Relaxed crystal structures

TiCu3 (P4/nmm), relaxed in r2SCAN:
{"group": "P4/nmm", "origin": 2, "cell": {"a": 2.895, "c": 12.277}, "sites": [["Ti", "2c", 0.25, 0.25, 0.0779], ["Cu", "2c", 0.25, 0.25, 0.3316], ["Cu", "2c", 0.25, 0.25, 0.5556], ["Cu", "2c", 0.25, 0.25, 0.7812]]}

Cu3Al (P4/nmm), relaxed in r2SCAN:
{"group": "P4/nmm", "origin": 2, "cell": {"a": 3.041, "c": 10.688}, "sites": [["Al", "2c", 0.25, 0.25, 0.0791], ["Cu", "2c", 0.25, 0.25, 0.3197], ["Cu", "2c", 0.25, 0.25, 0.5604], ["Cu", "2c", 0.25, 0.25, 0.8044]]}

CuAl (P4/nmm), relaxed in r2SCAN:
{"group": "P4/nmm", "origin": 2, "cell": {"a": 3.185, "c": 5.229}, "sites": [["Al", "2c", 0.25, 0.25, 0.1472], ["Cu", "2c", 0.25, 0.25, 0.6314]]}

TiAg3 (P4/nmm), relaxed in PBEsol:
{"group": "P4/nmm", "origin": 2, "cell": {"a": 2.864, "c": 16.228}, "sites": [["Ti", "2c", 0.25, 0.25, 0.0582], ["Ag", "2c", 0.25, 0.25, 0.3126], ["Ag", "2c", 0.25, 0.25, 0.5625], ["Ag", "2c", 0.25, 0.25, 0.8135]]}

Ag3Al (Pmmn), relaxed in r2SCAN:
{"group": "Pmmn", "origin": 2, "cell": {"a": 4.626, "b": 5.696, "c": 5.049}, "sites": [["Ag", "2a", 0.25, 0.25, 0.1501], ["Ag", "4e", 0.25, 0.0006, 0.6644], ["Al", "2b", 0.25, 0.75, 0.1718]]}

MgCu3 (Pmmn), relaxed in r2SCAN:
{"group": "Pmmn", "origin": 2, "cell": {"a": 4.269, "b": 5.241, "c": 4.648}, "sites": [["Mg", "2a", 0.25, 0.25, 0.1502], ["Cu", "2b", 0.25, 0.75, 0.1949], ["Cu", "4e", 0.25, 0.4984, 0.6553]]}

TiAg3 (Pmmn), relaxed in r2SCAN:
{"group": "Pmmn", "origin": 2, "cell": {"a": 4.741, "b": 5.834, "c": 4.921}, "sites": [["Ag", "2a", 0.25, 0.25, 0.163], ["Ag", "4e", 0.25, 0.0004, 0.6651], ["Ti", "2b", 0.25, 0.75, 0.1587]]}

TiAg15 (P4/mmm), relaxed in r2SCAN:
{"group": "P4/mmm", "cell": {"a": 8.235, "c": 4.086}, "sites": [["Ti", "1a", 0, 0, 0], ["Ag", "1c", 0.5, 0.5, 0], ["Ag", "2f", 0, 0.5, 0], ["Ag", "4j", 0.2497, 0.2497, 0], ["Ag", "4m", 0.2486, 0, 0.5], ["Ag", "4o", 0.2504, 0.5, 0.5]]}

Ag3Al (P4/nmm), relaxed in r2SCAN:
{"group": "P4/nmm", "origin": 2, "cell": {"a": 2.883, "c": 16.275}, "sites": [["Al", "2c", 0.25, 0.25, 0.0601], ["Ag", "2c", 0.25, 0.25, 0.3095], ["Ag", "2c", 0.25, 0.25, 0.5635], ["Ag", "2c", 0.25, 0.25, 0.8208]]}

TiAg15 (Pmmm), relaxed in r2SCAN:
{"group": "Pmmm", "cell": {"a": 2.888, "b": 11.626, "c": 8.228}, "sites": [["Ti", "1a", 0, 0, 0], ["Ag", "1e", 0, 0.5, 0], ["Ag", "1c", 0, 0, 0.5], ["Ag", "1g", 0, 0.5, 0.5], ["Ag", "2m", 0, 0.2481, 0], ["Ag", "2n", 0, 0.251, 0.5], ["Ag", "4v", 0.5, 0.1245, 0.2493], ["Ag", "4v", 0.5, 0.3753, 0.2492]]}
